Relaxed structures: Fm-3m Co(110) on I4/mcm CoSn2(101)

6 cells of Co(110) on 2 of CoSn2(101), with [1-1-1] along [010]; the film is strained by +3.7% and −3.2% in the plane and −0.2% along its normal. The learned potential PET-MAD placed the film on the substrate, for up to three pairs of terminations. DFT then relaxed up to 6 Å on each side of the interface, with the rest of the substrate held and the rest of the film rigid, and the same atoms of each slab alone.

The interface (72 Co and 24 Sn atoms), relaxed in r2SCAN+rVV10:
96
Lattice="-3.7989 5.013 0 -6.6152 -5.013 0 0 0 38.4" pbc="T T F"
Sn -6.637 0.571 7.457
Sn -1.43 0.571 7.457
Sn -4.319 -1.73 7.94
Sn -2.911 3.283 7.94
Co -9.229 0.824 8.014
Co -4.021 0.824 8.014
Sn -6.845 -2.468 9.439
Sn -5.437 2.545 9.439
Co -5.512 -0.215 9.916
Co -0.305 -0.215 9.916
Sn -8.083 0.428 10.219
Sn -2.876 0.429 10.219
Sn -4.293 -1.945 11.514
Sn -2.885 3.068 11.514
Co -6.904 -1.284 11.911
Co -1.697 -1.284 11.911
Sn -6.956 -3.946 12.213
Sn -5.548 1.067 12.213
Sn -8.213 0.352 13.54
Sn -3.023 0.35 13.598
Co -8.303 -2.371 13.904
Co -3.082 -2.312 13.976
Sn -4.296 3.318 14.245
Sn -5.673 -1.66 14.31
Sn -5.711 0.971 15.632
Sn -7.111 -3.981 15.664
Co -8.333 1.501 15.915
Co -3.056 1.672 16.033
Sn -8.636 -1.032 16.208
Sn -2.947 -1.017 16.323
Sn -5.284 -1.899 17.753
Co -4.44 0.563 17.913
Sn -4.549 3.126 18.038
Co -5.947 -4.349 18.361
Sn -7.151 0.392 18.352
Sn -1.794 1.617 18.377
Co -6.684 -2.007 19.902
Co -8.997 -1.114 19.863
Co -4.263 -2.736 19.984
Co -0.971 -0.276 19.997
Co -3.412 0.479 19.991
Co -5.638 1.56 19.984
Co -5.907 -4.029 21.079
Co -5.013 -0.711 21.127
Co -7.322 0.156 21.116
Co -2.62 -1.5 21.185
Co -1.696 1.798 21.16
Co -4.01 2.696 21.154
Co -4.267 -2.783 22.398
Co -6.642 -1.954 22.371
Co -8.986 -1.075 22.364
Co -0.95 -0.246 22.409
Co -3.342 0.575 22.414
Co -5.687 1.414 22.393
Co -5.914 -4.019 23.604
Co -2.609 -1.508 23.628
Co -4.986 -0.687 23.607
Co -7.338 0.156 23.601
Co -1.676 1.836 23.614
Co -4.033 2.679 23.614
Co -4.261 -2.765 24.864
Co -6.633 -1.928 24.858
Co -8.998 -1.085 24.858
Co -0.957 -0.247 24.871
Co -3.329 0.581 24.864
Co -5.69 1.415 24.861
Co -5.917 -4.014 26.113
Co -2.609 -1.507 26.113
Co -4.978 -0.672 26.113
Co -7.347 0.164 26.113
Co -1.67 1.835 26.113
Co -4.039 2.67 26.113
Co -4.263 -2.761 27.348
Co -6.632 -1.925 27.348
Co -9.001 -1.09 27.348
Co -0.955 -0.254 27.348
Co -3.324 0.581 27.348
Co -5.693 1.417 27.348
Co -5.917 -4.014 28.583
Co -2.609 -1.507 28.583
Co -4.978 -0.672 28.583
Co -7.347 0.164 28.583
Co -1.67 1.835 28.583
Co -4.039 2.67 28.583
Co -4.263 -2.761 29.818
Co -6.632 -1.925 29.818
Co -9.001 -1.09 29.818
Co -0.955 -0.254 29.818
Co -3.324 0.581 29.818
Co -5.693 1.417 29.818
Co -5.917 -4.014 31.054
Co -2.609 -1.507 31.054
Co -4.978 -0.672 31.054
Co -7.347 0.164 31.054
Co -1.67 1.835 31.054
Co -4.039 2.67 31.054

The slab of I4/mcm CoSn2(101) alone (12 Co and 24 Sn atoms), relaxed in r2SCAN+rVV10:
36
Lattice="-3.7989 5.013 0 -6.6152 -5.013 0 0 0 24" pbc="T T F"
Sn -6.637 0.571 6.555
Sn -1.43 0.571 6.555
Sn -4.319 -1.73 7.038
Sn -2.911 3.283 7.038
Co -9.229 0.824 7.112
Co -4.021 0.824 7.112
Sn -6.845 -2.468 8.537
Sn -5.437 2.545 8.537
Co -5.512 -0.215 9.014
Co -0.305 -0.215 9.014
Sn -8.083 0.428 9.317
Sn -2.876 0.429 9.317
Sn -4.293 -1.945 10.612
Sn -2.885 3.068 10.612
Co -6.904 -1.284 11.009
Co -1.697 -1.284 11.009
Sn -6.956 -3.946 11.31
Sn -5.548 1.067 11.31
Sn -8.226 0.313 12.727
Sn -3.019 0.313 12.727
Co -8.29 -2.347 13.032
Co -6.881 2.666 13.031
Sn -5.682 -1.678 13.397
Sn -4.274 3.334 13.397
Sn -7.114 -4.05 14.739
Sn -5.706 0.964 14.739
Co -8.283 1.607 15.021
Co -3.076 1.606 15.021
Sn -8.374 -1.147 15.524
Sn -3.167 -1.146 15.524
Co -5.978 -4.476 16.951
Sn -5.705 -1.915 16.992
Co -4.571 0.538 16.951
Sn -4.297 3.098 16.992
Sn -7.162 0.844 17.488
Sn -1.955 0.844 17.488

The strained slab of Fm-3m Co(110) alone (60 Co atoms), relaxed in r2SCAN+rVV10:
60
Lattice="-3.7989 5.013 0 -6.6152 -5.013 0 0 0 25.6" pbc="T T F"
Co -4.249 -2.736 7.342
Co -6.618 -1.9 7.342
Co -8.987 -1.064 7.342
Co -0.942 -0.229 7.342
Co -3.311 0.607 7.342
Co -5.679 1.442 7.342
Co -5.902 -3.989 8.413
Co -2.594 -1.483 8.413
Co -4.963 -0.647 8.413
Co -7.332 0.188 8.413
Co -1.656 1.859 8.413
Co -4.024 2.695 8.413
Co -4.248 -2.736 9.686
Co -6.617 -1.9 9.686
Co -8.986 -1.065 9.686
Co -0.941 -0.229 9.686
Co -3.31 0.606 9.686
Co -5.678 1.442 9.686
Co -5.902 -3.989 10.915
Co -2.595 -1.483 10.915
Co -4.964 -0.647 10.915
Co -7.332 0.188 10.915
Co -1.656 1.859 10.915
Co -4.025 2.695 10.915
Co -4.249 -2.736 12.172
Co -6.618 -1.9 12.172
Co -8.987 -1.065 12.172
Co -0.941 -0.229 12.172
Co -3.31 0.606 12.172
Co -5.679 1.442 12.172
Co -5.903 -3.989 13.418
Co -2.595 -1.483 13.418
Co -4.964 -0.647 13.418
Co -7.333 0.188 13.418
Co -1.657 1.859 13.418
Co -4.025 2.695 13.418
Co -4.249 -2.736 14.653
Co -6.618 -1.9 14.653
Co -8.987 -1.065 14.653
Co -0.942 -0.229 14.653
Co -3.31 0.606 14.653
Co -5.679 1.442 14.653
Co -5.903 -3.989 15.888
Co -2.595 -1.483 15.888
Co -4.964 -0.647 15.888
Co -7.333 0.188 15.888
Co -1.657 1.859 15.888
Co -4.025 2.695 15.888
Co -4.249 -2.736 17.123
Co -6.618 -1.9 17.123
Co -8.987 -1.065 17.123
Co -0.942 -0.229 17.123
Co -3.31 0.606 17.123
Co -5.679 1.442 17.123
Co -5.903 -3.989 18.359
Co -2.595 -1.483 18.359
Co -4.964 -0.647 18.359
Co -7.333 0.188 18.359
Co -1.657 1.859 18.359
Co -4.025 2.695 18.359
